Relaxed crystal structures

CoFe2O4 (Imma), relaxed in r2SCAN+U:
{"group": "Imma", "cell": {"a": 5.953, "b": 5.903, "c": 8.43}, "sites": [["Fe", "4e", 0, 0.25, 0.1197], ["Co", "4b", 0, 0, 0.5], ["Fe", "4d", 0.25, 0.25, 0.75], ["O", "8h", 0, -0.0147, 0.2496], ["O", "8i", 0.2565, 0.25, -0.0112]]}

Ca2CoOsO6 (P21/c), relaxed in r2SCAN+U:
{"group": "P2_1/n", "cell": {"a": 5.35, "b": 5.614, "c": 7.633, "beta": 89.72}, "sites": [["Ca", "4e", 0.9831, 0.0603, 0.2492], ["Co", "2c", 0.5, 0, 0.5], ["Os", "2b", 0.5, 0, 0], ["O", "4e", 0.0941, 0.469, 0.2595], ["O", "4e", 0.6849, 0.2892, 0.0507], ["O", "4e", 0.2093, 0.1908, 0.953]]}

NiCoFeO4 (Imma), relaxed in r2SCAN+U:
{"group": "Imma", "cell": {"a": 5.96, "b": 5.919, "c": 8.126}, "sites": [["Co", "4e", 0, 0.25, 0.1186], ["Ni", "4b", 0, 0, 0.5], ["Fe", "4d", 0.25, 0.25, 0.75], ["O", "8h", 0, -0.0182, 0.2484], ["O", "8i", 0.2635, 0.25, -0.0034]]}

CoFe2O4 (R3m), relaxed in r2SCAN+U:
{"group": "R3m", "cell": {"a": 5.965, "c": 14.558}, "sites": [["Co", "3a", 0, 0, 0], ["Fe", "9b", 0.4977, 0.5023, 0.5012], ["Fe", "3a", 0, 0, 0.378], ["Co", "3a", 0, 0, 0.623], ["O", "3a", 0, 0, 0.2452], ["O", "3a", 0, 0, 0.7585], ["O", "9b", 0.1602, 0.8398, 0.0887], ["O", "9b", 0.8441, 0.1559, 0.9104]]}

MgCoFeO4 (Imma), relaxed in r2SCAN+U:
{"group": "Imma", "cell": {"a": 5.854, "b": 5.848, "c": 8.458}, "sites": [["Co", "4e", 0, 0.25, 0.1189], ["Mg", "4b", 0, 0, 0.5], ["Fe", "4d", 0.25, 0.25, 0.75], ["O", "8h", 0, -0.0085, 0.2545], ["O", "8i", 0.2549, 0.25, -0.0155]]}

Ca2CoFeO5 (Ima2), relaxed in r2SCAN+U:
{"group": "Ima2", "cell": {"a": 14.687, "b": 5.582, "c": 5.408}, "sites": [["Ca", "8c", 0.1088, 0.0188, 0.49], ["Fe", "4a", 0, 0, -0.0011], ["Co", "4b", 0.25, 0.9431, 0.9578], ["O", "8c", 0.9848, 0.2534, 0.2473], ["O", "8c", 0.14, 0.0699, 0.0221], ["O", "4b", 0.25, 0.8739, 0.6043]]}

CuCoFeO4 (Imma), relaxed in r2SCAN+U:
{"group": "Imma", "cell": {"a": 5.923, "b": 5.911, "c": 8.338}, "sites": [["Co", "4e", 0, 0.25, 0.1269], ["Cu", "4b", 0, 0, 0.5], ["Fe", "4d", 0.25, 0.25, 0.75], ["O", "8h", 0, -0.0189, 0.2603], ["O", "8i", 0.2705, 0.25, -0.0073]]}
